Relaxed structures: amorphous SiO2/HfO2 with an oxide layer of 75% Cs and 25% Dy

Each slab has the added oxide between SiO2 below and HfO2 above. Learned potentials melted, quenched and relaxed it. DFT then relaxed only its middle, for up to 12 steps.

A slab (Cs6Dy2Hf24O102Si24), relaxed in r2SCAN:
158
Lattice="10.5 0 0 0 10.5 0 0 0 31" pbc="T T F"
O 2.996 5.014 5.442
O 5.366 3.873 5.843
O 5.246 6.572 5.783
Si 4.455 5.193 6.145
O 0.257 4.085 6.407
O 7.318 8.254 6.377
Si 1.819 4.564 6.51
O 7.016 1.911 6.582
O 10.146 8.079 6.731
Si 5.887 7.631 6.868
O 3.101 0.407 6.963
O 2.465 3.141 7.031
Si 5.922 2.995 7.103
O 4.772 8.794 7.12
O 1.563 6.036 7.173
Si 8.675 8.676 7.215
O 8.685 10.321 7.264
O 2.119 8.527 7.549
Si 8.118 1.306 7.616
Si 0.922 7.451 7.612
Si 3.167 1.871 7.711
O 9.255 2.443 7.727
Si 3.418 9.474 7.696
O 4.248 5.209 7.803
O 4.739 2.2 7.859
Si 10.026 3.853 7.86
O 6.521 4.073 8.194
O 6.17 6.789 8.241
O 9.201 5.213 8.26
O 8.483 7.932 8.641
Si 5.619 5.339 8.713
O 7.323 1.287 9.03
O 0.644 3.569 9.014
O 0.328 7.123 9.106
O 2.486 1.594 9.167
Si 9.276 6.598 9.159
O 3.622 9.763 9.299
Si 3.008 0.515 10.251
O 5.495 5.452 10.285
Si 1.246 4.131 10.402
Si 8.015 0.883 10.52
O 9.098 2.056 10.624
O 8.511 6.187 10.557
O 0.428 5.455 10.809
O 8.89 10.026 10.807
O 4.342 1.082 10.941
O 2.78 4.445 10.859
Cs 6.017 8.417 11.066
O 1.804 0.309 11.318
O 0.827 3.055 11.494
O 0.139 7.941 11.53
O 6.811 0.962 11.635
O 5.707 3.307 11.676
Si 5.663 4.899 11.804
Si 9.816 2.693 11.909
Si 5.405 1.745 11.954
Si 8.509 5.49 12.063
Si 0.478 6.476 12.087
Si 9.502 9.053 12.103
O 8.818 3.902 12.237
Si 2.937 4.823 12.49
O 6.951 5.585 12.49
O 4.41 5.486 12.62
Si 1.026 0.612 12.787
O 1.866 6.028 12.827
O 8.241 8.47 12.802
O 10.225 1.641 13.036
O 9.686 6.09 13.001
O 0.137 9.798 13.049
O 4.782 1.59 13.424
O 2.907 3.523 13.424
O 2.206 1.02 13.79
Si 3.381 2.116 14.21
Cs 5.93 9.252 14.909
Cs 1.198 8.274 15.587
O 3.648 2.265 15.728
O 3.796 8.129 16.16
Cs 3.817 5.22 17.029
Cs 8.805 4.773 17.206
Cs 8.651 9.213 17.506
O 0.247 6.777 17.563
O 5.474 10.285 17.602
Dy 4.376 1.612 17.86
Hf 4.154 8.8 17.921
O 2.677 10.408 17.889
O 5.912 3.239 18.042
O 5.712 7.259 17.995
O 2.662 8.328 19.401
O 8.055 0.838 19.522
O 2.807 1.974 19.534
Dy 0.944 6.77 19.508
Hf 1.542 10.376 19.548
O 0.239 1.518 19.709
O 10.27 4.678 19.691
O 2.349 4.928 19.672
O 0.03 8.966 19.682
O 4.976 5.177 19.821
Hf 6.251 3.563 19.946
Hf 6.162 6.92 19.853
O 5.093 8.791 19.934
O 5.383 1.537 19.951
O 7.544 5.408 20.027
O 7.652 8.37 20.124
Hf 1.279 3.291 20.203
Hf 6.539 10.291 20.336
Hf 9.143 1.434 21.149
O 7.927 3.126 21.07
Hf 9.09 4.863 21.25
O 2.67 10.364 21.187
Hf 3.602 5.146 21.334
Hf 9.272 8.771 21.308
Hf 3.87 1.638 21.352
Hf 3.637 8.5 21.35
O 9.943 6.814 21.538
O 2.522 6.842 21.564
O 2.572 3.324 21.726
O 5.109 3.388 21.724
O 5.127 6.904 21.733
O 10.385 3.255 21.785
O 7.889 10.347 21.803
O 10.44 10.386 21.819
O 5.119 10.414 21.869
O 3.946 1.609 23.446
O 9.197 1.609 23.436
O 3.947 5.087 23.445
O 9.198 5.086 23.437
O 3.959 8.597 23.441
O 9.21 8.597 23.432
O 1.227 1.599 23.642
O 6.475 1.599 23.641
O 1.227 5.092 23.642
O 6.476 5.093 23.641
O 1.238 8.596 23.632
O 6.486 8.597 23.629
Hf 0.11 3.345 23.925
Hf 5.359 3.346 23.932
Hf 0.123 6.844 23.919
Hf 5.371 6.845 23.923
Hf 0.123 10.346 23.917
Hf 5.37 10.347 23.925
Hf 2.701 1.597 25.033
Hf 7.954 1.598 25.024
Hf 2.702 5.092 25.032
Hf 7.954 5.092 25.025
Hf 2.708 8.594 25.026
Hf 7.96 8.595 25.017
O 3.997 3.348 25.414
O 9.247 3.347 25.405
O 1.564 6.848 25.45
O 4.005 6.845 25.396
O 9.255 6.844 25.387
O 6.815 6.85 25.445
O 1.563 10.342 25.448
O 4.004 10.348 25.397
O 6.816 10.344 25.447
O 9.255 10.349 25.386
O 1.553 3.345 25.455
O 6.806 3.347 25.454

A slab (Cs6Dy2Hf24O102Si24), relaxed in r2SCAN:
158
Lattice="10.5 0 0 0 10.5 0 0 0 30" pbc="T T F"
O 10.183 8.895 5.052
O 0.717 1.18 5.276
O 9.416 6.224 5.324
O 10.373 3.712 5.401
O 7.665 4.291 5.673
Si 0.645 10.102 5.747
O 4.187 0.811 5.77
O 5.076 3.48 5.815
Si 9.2 7.764 5.818
O 7.568 8.087 5.872
O 2.205 9.547 5.903
O 2.51 2.918 5.952
Si 9.216 4.729 5.977
Si 0.905 2.618 6.078
O 4.89 8.663 6.225
Si 3.995 2.358 6.344
Si 6.223 4.49 6.421
O 5.842 6.102 6.383
Si 3.746 9.859 6.444
Si 6.169 7.696 6.681
O 10.27 10.38 7.081
O 9.73 7.758 7.353
O 9.373 4.705 7.607
O 0.59 2.769 7.698
O 6.368 3.982 7.949
O 4.166 2.169 7.965
Si 9.988 9.17 8.095
O 3.679 10.112 8.064
O 6.127 0.39 8.246
O 6.428 7.874 8.305
Si 10.389 3.931 8.62
Si 4.596 0.791 8.727
O 0.977 9.071 8.715
O 8.571 9.499 8.772
O 8.322 1.529 9.011
Si 7.488 0.141 9.079
O 1.035 4.939 9.141
Si 6.184 4.352 9.487
O 6.961 5.713 9.707
Si 6.811 7.301 9.791
O 9.665 3.431 9.985
O 4.65 4.479 9.993
O 2.073 7.181 10.191
Si 1.524 8.75 10.234
O 4.523 1.147 10.319
Si 8.378 2.509 10.283
O 6.972 3.28 10.42
Si 1.345 5.79 10.48
O 8.237 7.624 10.522
O 7.024 10.314 10.593
O 5.534 7.681 10.711
O 2.466 9.829 10.786
O 0.081 8.666 11.097
O 10.433 6.075 11.276
O 2.353 4.838 11.372
Cs 1.202 1.544 11.509
Si 3.963 4.546 11.462
Si 9.563 7.473 11.45
O 8.599 1.625 11.643
Si 4.62 1.485 11.926
Si 7.418 0.513 11.995
O 4.112 3.059 12.128
O 4.624 5.763 12.333
Si 5.154 7.345 12.256
O 6.154 1.395 12.45
O 3.745 0.553 12.91
O 4.112 8.366 12.896
O 9.111 7.547 13.012
O 7.954 9.878 12.977
O 6.559 7.421 13.059
Si 7.784 8.355 13.599
Si 4.046 9.706 13.903
Cs 1.359 5.335 14.45
O 5.528 9.975 14.496
O 2.917 9.486 15.001
Cs 7.277 4.937 15.061
Cs 0.289 0.731 15.192
O 7.787 8.403 15.166
O 9.986 3.421 15.587
Hf 6.302 9.476 16.299
O 5.16 7.989 16.638
Cs 10.104 8.054 16.644
O 1.128 5.166 17.314
Dy 3.305 9.094 17.26
O 7.888 10.359 17.307
O 4.937 0.111 17.375
Hf 10.023 3.96 17.419
O 8.744 5.406 17.416
O 1.48 10.179 17.532
Cs 4.657 5.346 17.935
O 9.796 2.16 18.775
O 2.593 7.435 18.796
Hf 8.157 0.705 19.056
O 6.519 1.955 19.051
O 6.944 4.443 19.067
O 6.849 7.224 19.062
O 3.173 1.703 19.244
Hf 1.25 5.949 19.176
O 10.047 7.203 19.22
Dy 1.115 0.658 19.335
Hf 4.958 0.7 19.356
O 10.162 4.641 19.531
Hf 8.264 5.825 19.453
O 4.25 9.344 19.713
O 9.612 10.031 19.805
O 2.333 4.549 19.921
O 6.734 10.076 20.031
Hf 6.408 8.219 20.643
Hf 6.56 3.329 20.677
Hf 2.995 8.161 20.705
O 1.476 9.51 20.739
Hf 3.209 3.052 20.787
Hf 9.818 3.146 20.823
O 4.817 4.205 20.774
Hf 10.184 8.409 20.781
O 8.307 1.839 21.111
O 4.872 1.665 21.234
O 1.171 2.15 21.172
O 8.273 4.492 21.172
O 1.281 6.958 21.188
O 4.745 7.213 21.25
O 8.286 7.377 21.201
O 3.031 3.036 22.879
O 6.53 3.033 22.88
O 10.037 3.038 22.881
O 3.03 8.285 22.878
O 6.534 8.282 22.875
O 10.041 8.288 22.878
O 3.032 0.508 23.079
O 6.531 0.506 23.073
O 10.033 0.508 23.078
O 3.028 5.758 23.076
O 6.53 5.756 23.072
O 10.031 5.758 23.072
Hf 1.282 1.623 23.365
Hf 4.781 1.622 23.364
Hf 8.281 1.62 23.364
Hf 1.28 6.875 23.362
Hf 4.779 6.87 23.358
Hf 8.28 6.87 23.36
Hf 3.027 4.285 24.464
Hf 6.528 4.284 24.464
Hf 10.031 4.287 24.465
Hf 3.032 9.534 24.464
Hf 6.531 9.532 24.462
Hf 10.034 9.536 24.466
O 1.281 2.994 24.837
O 4.779 2.989 24.837
O 8.277 2.989 24.836
O 1.281 8.242 24.838
O 4.782 8.237 24.831
O 8.282 8.239 24.831
O 1.283 0.184 24.894
O 4.783 0.179 24.889
O 8.279 0.18 24.89
O 1.277 5.436 24.891
O 4.779 5.43 24.886
O 8.279 5.431 24.887

A slab (Cs6Dy2Hf24O102Si24), relaxed in r2SCAN:
158
Lattice="10.5 0 0 0 10.5 0 0 0 30" pbc="T T F"
O 1.71 0.561 5.169
O 2.025 3.406 5.296
O 9.518 6.581 5.548
O 8.828 3.955 5.607
O 2.77 6.049 5.559
O 10.242 9.147 5.642
O 4.935 7.755 5.672
O 2.35 8.626 5.676
Si 1.447 2 5.89
O 10.325 1.927 6.012
Si 1.227 9.735 6.012
O 7.623 1.511 6.117
Si 3.375 7.465 6.127
O 7.717 8.217 6.223
Si 2.111 4.739 6.272
Si 9.323 7.994 6.331
Si 8.882 2.516 6.384
Si 9.522 5.212 6.391
Si 6.15 8.318 6.643
O 5.924 9.937 6.735
O 0.576 4.932 6.771
Si 6.875 0.625 7.283
O 2.175 1.933 7.347
O 3.033 4.495 7.568
O 1.116 10.161 7.602
O 8.635 5.38 7.759
O 3.365 7.484 7.752
O 9.944 7.774 7.837
O 8.842 2.826 7.982
O 5.944 7.46 8.023
O 8.086 10.448 8.129
O 5.98 1.523 8.276
Si 1.67 0.915 8.499
Si 8.258 4.146 8.734
Si 4.543 7.228 8.842
O 6.67 3.954 8.957
Si 3.35 4.34 9.105
O 0.157 1.173 9.199
Si 9.239 0.279 9.365
Si 5.829 2.654 9.394
Si 10.398 7.95 9.42
O 2.862 0.761 9.527
O 4.323 3.137 9.534
O 4.216 5.709 9.467
O 1.947 3.739 9.702
O 1.478 7.939 9.764
O 9.694 9.323 9.877
O 4.146 8.262 10.038
O 9.088 4.356 10.075
O 9.743 6.82 10.433
O 8.453 0.908 10.63
O 6.341 2.301 10.86
Si 2.666 8.236 10.919
Si 1.258 3.32 11.131
Si 9.859 5.361 11.102
Si 2.921 0.708 11.16
O 0.915 4.933 11.457
O 2.236 9.769 11.47
O 4.394 0.656 11.731
Si 7.454 1.519 11.738
O 2.261 2.135 11.687
O 10.372 2.739 11.729
O 2.849 7.24 12.104
Cs 5.268 4.657 12.476
O 9.107 5.022 12.508
O 6.711 0.426 12.667
O 8.088 2.589 12.758
Cs 6.249 8.081 12.893
Si 9.47 3.425 12.961
Si 5.146 0.846 13.2
O 5.074 2.315 13.742
Cs 1.848 5.664 14.212
O 4.633 10.181 14.178
O 10.144 3.325 14.361
Cs 0.048 0.438 15.03
O 4.491 7.183 15.407
O 7.507 7.178 15.682
Dy 3.698 9.19 15.833
O 0.199 7.284 16.008
Cs 3.688 2.803 16.164
O 2.414 0.146 16.808
Hf 5.854 7.033 16.759
Cs 8.829 3.974 16.959
Hf 8.921 7.652 16.979
O 8.921 9.525 17.143
O 5.755 5.152 17.329
Si 1.187 7.029 17.297
O 5.392 9.101 17.251
O 1.77 5.531 17.353
O 2.232 8.229 17.518
O 7.534 7.05 18.408
O 10.48 7.054 18.468
O 7.108 1.268 18.745
Hf 2.287 10.173 18.733
O 3.889 1.058 18.775
O 3.818 3.693 18.896
Hf 5.58 10.348 18.903
O 0.48 0.638 18.962
O 0.482 3.576 19.01
O 3.838 6.246 19.045
Dy 8.868 10.407 19.121
Hf 2.143 4.73 19.243
Hf 5.503 4.9 19.294
O 7.376 4.069 19.441
O 4.099 9.198 19.644
O 6.917 9.27 19.858
O 1.769 8.616 20.161
Hf 0.557 2.141 20.382
Hf 7.531 7.47 20.412
Hf 3.83 2.251 20.464
Hf 7.14 2.422 20.451
Hf 0.193 7.434 20.491
Hf 3.555 7.543 20.456
O 9.265 8.765 20.484
O 9.061 1.5 20.779
O 2.173 3.413 20.841
O 5.403 3.516 20.843
O 1.926 6.123 20.834
O 5.698 6.463 20.79
O 2.186 0.88 20.862
O 5.555 0.967 20.883
O 9.082 6.199 20.945
O 0.323 2.145 22.567
O 3.829 2.141 22.573
O 7.329 2.148 22.578
O 0.328 7.391 22.563
O 3.837 7.389 22.568
O 7.344 7.396 22.572
O 0.333 4.862 22.765
O 3.834 4.862 22.769
O 7.333 4.868 22.775
O 0.33 10.117 22.757
O 3.836 10.114 22.76
O 7.334 10.118 22.768
Hf 2.082 0.729 23.046
Hf 5.584 0.732 23.059
Hf 9.082 0.736 23.052
Hf 2.083 5.975 23.05
Hf 5.584 5.98 23.058
Hf 9.086 5.984 23.054
Hf 0.334 8.645 24.147
Hf 0.329 3.392 24.157
Hf 3.83 3.391 24.161
Hf 7.331 3.398 24.165
Hf 3.835 8.643 24.151
Hf 7.339 8.646 24.157
O 2.074 2.095 24.522
O 5.577 2.098 24.535
O 9.082 2.103 24.53
O 2.083 7.348 24.517
O 5.589 7.348 24.527
O 9.094 7.352 24.529
O 2.081 4.539 24.584
O 5.578 4.541 24.589
O 9.083 4.546 24.586
O 2.085 9.789 24.572
O 5.584 9.789 24.581
O 9.087 9.796 24.579

A slab (Cs6Dy2Hf24O102Si24), relaxed in r2SCAN:
158
Lattice="10.5 0 0 0 10.5 0 0 0 30" pbc="T T F"
O 8.546 9.016 5.14
O 9.991 1.163 5.337
O 8.214 6.169 5.369
O 1.482 3.083 5.765
O 9.409 3.753 5.782
Si 7.879 7.685 5.903
Si 9.007 10.452 5.891
O 6.736 4.058 5.965
O 2.165 5.665 6.048
O 7.59 0.715 6.108
Si 10.462 2.546 6.126
O 6.249 7.796 6.058
Si 8.198 4.75 6.212
O 4.088 3.887 6.386
O 3.49 7.952 6.352
Si 2.477 4.132 6.533
O 5.176 10.099 6.574
Si 4.969 8.501 6.796
Si 2.273 7.023 6.947
Si 5.566 3.624 7.014
O 0.841 7.789 6.996
Si 6.334 0.602 7.126
O 9.816 9.944 7.216
O 5.664 2.043 7.326
O 8.616 7.689 7.341
O 10.492 2.224 7.708
Si 10.016 8.405 7.717
O 8.33 4.993 7.829
O 2.137 4.033 8.118
O 5.89 4.426 8.413
O 4.992 8.235 8.385
O 6.987 0.029 8.491
O 2.608 6.528 8.472
O 2.577 9.3 9.047
Si 7.31 4.896 9.093
Si 10.405 1.802 9.28
Si 2.345 5.159 9.28
O 10.439 8.53 9.277
Si 4.038 8.83 9.592
O 0.757 0.494 9.748
O 8.877 1.547 9.702
O 7.166 6.399 9.704
Si 1.171 9.429 9.877
Si 6.488 10.391 9.99
O 0.966 5.465 10.102
O 4.907 10.1 10.125
O 7.68 3.817 10.235
O 0.31 3.018 10.271
O 3.438 4.685 10.363
O 7.363 9.101 10.5
O 6.697 1.257 10.809
Si 7.376 7.519 10.832
Si 7.983 2.308 10.858
O 3.764 7.949 10.919
Si 0.537 4.329 11.166
O 1.407 8.866 11.397
O 8.804 7.252 11.565
O 3.774 2.296 11.686
Si 3.327 3.771 11.754
O 6.215 7.375 11.96
O 9.823 4.874 12.095
O 1.725 3.982 12.201
Si 2.766 8.277 12.204
O 8.503 2.316 12.339
Si 9.153 6.184 12.736
Cs 9.286 10.007 12.898
O 4.092 4.585 12.984
O 2.629 6.802 12.96
Cs 5.139 0.581 13.127
O 7.659 5.769 13.433
O 3.152 9.281 13.352
Si 6.494 6.995 13.49
Si 3.635 5.871 13.851
O 9.931 6.891 13.944
O 5.095 6.601 14.187
Cs 0.089 2.727 14.29
O 7.278 8.06 14.399
Cs 6.596 3.402 14.786
O 3.035 5.528 15.313
Hf 8.605 6.813 15.582
O 8.284 0.985 15.743
Cs 1.602 8.368 15.686
O 9.081 4.891 16.004
Cs 5.228 9.052 16.327
O 9.645 7.717 16.923
O 7.173 7.088 16.976
O 10.405 2.297 17.39
O 5.436 4.582 17.401
Dy 3.35 5.031 17.397
Hf 8.471 1.138 17.546
Hf 9.879 4.39 17.74
O 1.017 5.538 18.025
O 6.566 0.656 18.12
O 8.079 3.151 18.431
Hf 8.31 7.657 18.507
O 8.849 9.812 18.5
O 2.736 3.152 18.61
O 2.014 0.122 18.666
O 8.737 5.693 18.728
O 3.142 6.816 18.736
Hf 6.683 4.972 18.874
Hf 1.105 1.916 18.985
O 6.474 6.881 19.398
O 0.02 3.645 19.695
Hf 1.399 6.572 19.715
O 4.786 9.218 19.804
Hf 6.258 0.128 19.918
O 10.251 7.934 19.879
O 4.925 4.711 20.034
O 10.008 1.137 20.053
O 4.655 1.367 20.234
Hf 3.115 10.232 20.243
Hf 8.778 3.019 20.409
Hf 3.714 3.207 20.366
Dy 4.559 7.006 20.39
Hf 9.483 9.72 20.422
O 7.597 8.998 20.585
O 2.188 1.594 20.838
O 7.517 4.525 20.784
O 2.26 5.074 20.795
O 2.331 8.396 20.789
O 7.511 1.423 20.851
O 3.553 3.202 22.453
O 8.803 3.203 22.46
O 3.555 6.7 22.452
O 8.806 6.699 22.459
O 3.554 10.198 22.452
O 8.807 10.2 22.46
O 1.025 3.204 22.648
O 6.278 3.206 22.652
O 1.028 6.704 22.65
O 6.279 6.706 22.653
O 1.027 10.205 22.651
O 6.279 10.207 22.651
Hf 2.141 1.456 22.936
Hf 7.393 1.456 22.943
Hf 2.142 4.954 22.936
Hf 7.394 4.955 22.945
Hf 2.143 8.454 22.937
Hf 7.394 8.456 22.944
Hf 4.806 3.204 24.037
Hf 10.059 3.204 24.043
Hf 4.806 6.704 24.038
Hf 10.058 6.704 24.042
Hf 4.806 10.204 24.037
Hf 10.059 10.204 24.044
O 3.511 1.453 24.407
O 8.763 1.456 24.416
O 3.513 4.956 24.408
O 8.764 4.956 24.419
O 3.513 8.452 24.41
O 8.765 8.452 24.417
O 0.704 1.455 24.464
O 5.952 1.455 24.465
O 0.706 4.953 24.463
O 5.953 4.954 24.465
O 0.705 8.455 24.463
O 5.953 8.457 24.464

A slab (Cs6Dy2Hf24O102Si24), relaxed in r2SCAN:
158
Lattice="10.5 0 0 0 10.5 0 0 0 30" pbc="T T F"
O 1.194 2.421 5.1
O 9.444 0.815 5.46
O 3.773 2.955 5.525
O 1.853 4.984 5.483
O 1.628 7.661 5.578
O 5.391 8.342 5.734
Si 2.246 3.444 5.818
O 3.962 6.274 5.804
O 7.312 9.922 5.759
O 5.031 0.62 5.874
Si 0.433 1.247 5.922
O 1.341 10.381 5.879
O 9.752 8.802 6.048
Si 2.404 6.354 6.173
O 6.418 5.698 6.305
Si 0.856 8.887 6.316
Si 5.823 9.786 6.348
Si 8.786 10.09 6.311
Si 4.861 2.137 6.432
O 6.269 3.005 6.444
Si 5.295 6.881 6.447
Si 6.443 4.4 7.297
O 0.125 1.775 7.425
O 2.088 3.343 7.417
O 2.34 6.485 7.802
O 1.108 8.76 7.914
O 8.699 10.322 7.927
O 4.353 1.982 7.983
O 5.27 7.155 8.049
O 5.719 9.681 7.976
O 5.158 4.375 8.293
O 7.704 4.504 8.328
Si 0.986 2.712 8.405
Si 1.553 7.498 8.815
Si 5.941 8.342 8.905
Si 4.824 2.997 9.141
O 0.121 3.906 9.052
O 7.574 8.224 9.072
Si 8.398 9.602 9.311
Si 8.926 4.098 9.367
O 1.538 1.747 9.524
O 0.425 6.663 9.547
O 8.561 2.608 9.891
O 6.062 2.467 10.032
O 2.496 8.227 9.983
O 7.434 0.167 10.071
O 9.735 9.428 10.201
O 3.659 3.017 10.267
O 9.033 5.273 10.447
O 5.376 8.522 10.391
Si 7.389 1.697 10.536
Si 2.624 1.813 10.69
O 3.161 0.287 10.808
Si 0.257 5.398 10.825
Si 2.614 9.277 11.212
O 10.289 1.158 11.616
Si 10.169 10.068 11.623
O 10.381 3.828 12.016
Si 5.361 8.482 12.038
O 1.142 9.414 11.985
O 2.047 2.312 12.095
O 7.446 1.542 12.162
O 3.724 8.797 12.308
Cs 3.328 5.395 12.509
Si 0.412 2.408 12.562
O 5.756 7.137 12.708
O 8.932 9.745 12.676
O 6.221 9.768 12.704
Si 7.572 0.124 13.021
Cs 7.291 4.67 13.008
O 0.338 2.081 14.135
Cs 3.616 1.245 14.163
O 7.808 0.541 14.56
O 4.698 4.064 14.576
O 5.689 3.009 14.907
Cs 0.127 10.003 15.444
Cs 5.278 7.628 15.642
Cs 9.746 3.945 15.869
O 5.728 0.116 15.997
Si 7.313 0.482 16.126
Dy 5.343 4.15 16.673
O 7.048 5.453 16.667
O 8.051 9.738 16.86
O 7.492 1.876 16.981
O 3.565 2.216 17.323
O 3.611 5.465 17.427
O 3.354 9.605 17.436
Hf 4.609 0.568 17.525
O 9.336 7.615 18.529
Dy 7.87 5.78 18.578
O 6.229 0.301 18.799
O 6.312 3.835 18.828
O 9.015 3.806 18.754
O 1.191 3.997 18.755
O 6.603 7.686 18.827
O 1.185 0.485 18.87
Hf 8.087 9.166 18.853
O 8.918 0.561 18.993
Hf 2.316 2.294 19.011
O 1.706 7.477 19.007
Hf 7.81 2.266 19.087
Hf 2.626 5.542 19.054
Hf 2.49 9.355 19.264
O 3.694 0.806 19.568
O 3.544 3.636 19.843
O 4.248 6.005 20.181
Hf 0.012 7.416 20.346
O 4.173 8.965 20.316
Hf 10.353 4.024 20.424
Hf 10.339 0.527 20.487
Hf 5.326 4.162 20.5
O 9.367 5.78 20.461
Hf 5.559 7.481 20.494
O 9.372 9.153 20.537
Hf 5.338 0.271 20.578
O 9.201 2.292 20.743
O 6.348 2.173 20.828
O 1.302 2.224 20.87
O 1.351 5.665 20.916
O 6.646 5.725 20.924
O 1.349 9.324 20.953
O 6.685 9.263 20.953
O 0.185 0.485 22.593
O 5.434 0.482 22.593
O 0.186 3.982 22.594
O 5.435 3.981 22.596
O 0.184 7.484 22.593
O 5.434 7.484 22.595
O 2.713 0.475 22.79
O 7.963 0.475 22.79
O 2.713 3.975 22.791
O 7.963 3.977 22.791
O 2.713 7.474 22.79
O 7.963 7.475 22.792
Hf 1.599 2.225 23.079
Hf 6.85 2.225 23.078
Hf 1.6 5.725 23.078
Hf 6.85 5.727 23.08
Hf 1.601 9.226 23.076
Hf 6.85 9.226 23.079
Hf 4.186 0.474 24.178
Hf 9.436 0.475 24.179
Hf 4.186 3.974 24.18
Hf 9.437 3.976 24.18
Hf 4.185 7.475 24.18
Hf 9.437 7.475 24.178
O 0.232 5.731 24.549
O 0.232 9.23 24.549
O 0.232 2.23 24.552
O 3.041 2.224 24.605
O 5.481 2.227 24.551
O 8.291 2.225 24.603
O 3.04 5.724 24.605
O 5.481 5.729 24.551
O 8.291 5.725 24.607
O 3.041 9.224 24.603
O 5.481 9.23 24.552
O 8.291 9.225 24.604

A slab (Cs6Dy2Hf24O102Si24), relaxed in r2SCAN:
158
Lattice="10.5 0 0 0 10.5 0 0 0 30" pbc="T T F"
O 4.05 3.231 5.141
O 6.595 4.036 5.214
O 1.349 4.02 5.394
O 7.47 6.649 5.404
O 6.12 1.372 5.551
O 3.249 5.728 5.624
O 5.039 7.69 5.559
Si 5.555 2.891 5.726
O 9.084 4.483 5.812
O 6.96 9.418 5.761
Si 2.902 4.169 5.874
Si 7.578 5.099 5.978
Si 6.583 7.89 6.04
O 8.576 0.774 6.232
Si 0.034 3.964 6.378
Si 3.808 7.034 6.388
Si 7.029 0.372 6.487
O 2.605 8.134 6.498
O 0.534 10.145 6.73
O 0.008 2.388 6.766
Si 9.966 0.881 7.042
O 5.448 2.96 7.332
Si 1.488 8.949 7.384
O 2.979 3.756 7.465
O 6.995 5.216 7.513
O 0.316 5.029 7.569
O 6.71 7.757 7.665
O 4.504 6.445 7.762
O 0.514 7.755 7.939
O 6.599 0.377 8.111
Si 6.077 6.374 8.232
Si 4.164 3.02 8.289
O 2.411 9.719 8.469
O 9.461 0.794 8.572
Si 0.559 6.25 8.58
O 3.743 1.508 8.697
Si 2.512 0.594 9.334
O 1.274 1.587 9.277
O 1.916 5.821 9.292
Si 5.847 0.259 9.486
O 9.674 3.248 9.576
Si 10.193 1.761 9.685
O 4.666 3.659 9.675
O 9.977 6.511 9.847
O 6.289 6.651 9.836
O 5.457 9.281 9.892
O 5.902 1.434 10.493
O 2.83 0.024 10.815
Dy 8.733 4.647 10.828
Si 2.319 5.48 10.849
Si 6.153 8.022 10.769
O 0.876 8.674 10.922
Si 5.471 3.042 10.999
O 3.572 6.51 10.983
O 9.982 1.086 11.117
O 6.84 3.833 11.104
Si 0.11 7.272 11.238
O 7.557 8.644 11.232
O 2.486 4.033 11.386
O 1.153 6.204 11.786
Si 1.992 9.521 11.805
O 5.367 7.746 12.13
O 9.42 7.369 12.299
O 4.743 2.85 12.383
Si 3.872 7.165 12.438
Si 10.184 0.598 12.633
O 9.559 4.144 12.581
O 2.955 8.533 12.626
Si 8.31 8.544 12.734
O 1.18 10.462 12.837
O 9.094 9.952 12.887
Dy 3.166 3.931 13.577
O 3.74 6.096 13.596
O 9.918 1.757 13.676
Si 10.072 3.434 13.951
O 7.498 8.21 14.007
Cs 6.845 1.735 14.243
O 1.146 3.658 14.214
Cs 6.807 5.519 14.594
O 9.062 3.713 15.141
O 4.257 3.266 15.429
Cs 0.502 6.497 15.572
Cs 3.732 10.448 16.035
Cs 10.129 1.459 16.663
O 1.795 8.705 16.861
Hf 4.164 4.03 17.213
O 2.404 4.908 17.255
O 5.694 5.343 17.327
Cs 6.963 8.473 17.297
O 5.602 0.125 18.579
O 8.374 0.262 18.639
O 5.646 3.098 18.596
O 8.208 6.346 18.617
Hf 1.851 8.554 18.72
O 3.181 2.895 18.755
O 8.209 3.217 18.791
O 2.988 10.38 18.846
O 0.636 3.205 18.903
Hf 6.932 4.841 18.894
O 3.073 6.815 18.891
Hf 1.652 5.173 19.146
O 0.479 6.991 19.067
Hf 6.867 1.509 19.197
O 0.52 10.079 19.221
Hf 1.673 1.448 19.441
O 5.461 8.409 20.149
O 5.392 5.106 20.223
Hf 4.461 10.182 20.247
Hf 9.311 6.627 20.252
Hf 9.372 10.37 20.319
Hf 4.352 3.212 20.393
Hf 9.583 3.278 20.351
Hf 4.288 6.891 20.44
O 0.103 5.02 20.542
O 0.145 1.54 20.736
O 5.473 1.521 20.716
O 8.637 8.508 20.729
O 2.883 4.887 20.758
O 8.085 4.954 20.808
O 2.944 8.558 20.833
O 8.124 1.526 20.863
O 2.938 1.576 20.911
O 4.095 3.259 22.497
O 9.344 3.26 22.492
O 4.092 6.757 22.491
O 9.342 6.758 22.485
O 4.097 10.262 22.496
O 9.346 10.263 22.49
O 1.565 3.26 22.691
O 6.814 3.257 22.689
O 1.561 6.76 22.68
O 6.812 6.759 22.679
O 1.567 10.262 22.69
O 6.814 10.258 22.687
Hf 2.681 1.511 22.981
Hf 7.93 1.509 22.974
Hf 2.678 5.011 22.975
Hf 7.928 5.009 22.968
Hf 2.678 8.509 22.972
Hf 7.928 8.508 22.967
Hf 0.089 3.26 24.08
Hf 5.342 3.258 24.082
Hf 0.089 6.759 24.072
Hf 5.341 6.757 24.075
Hf 0.092 10.258 24.078
Hf 5.343 10.256 24.081
O 9.291 5.014 24.448
O 4.044 8.507 24.447
O 9.293 8.51 24.442
O 1.235 1.51 24.504
O 4.044 1.512 24.461
O 6.487 1.506 24.501
O 9.293 1.511 24.452
O 1.234 5.012 24.498
O 4.043 5.012 24.452
O 6.486 5.01 24.496
O 1.236 8.506 24.497
O 6.488 8.505 24.497
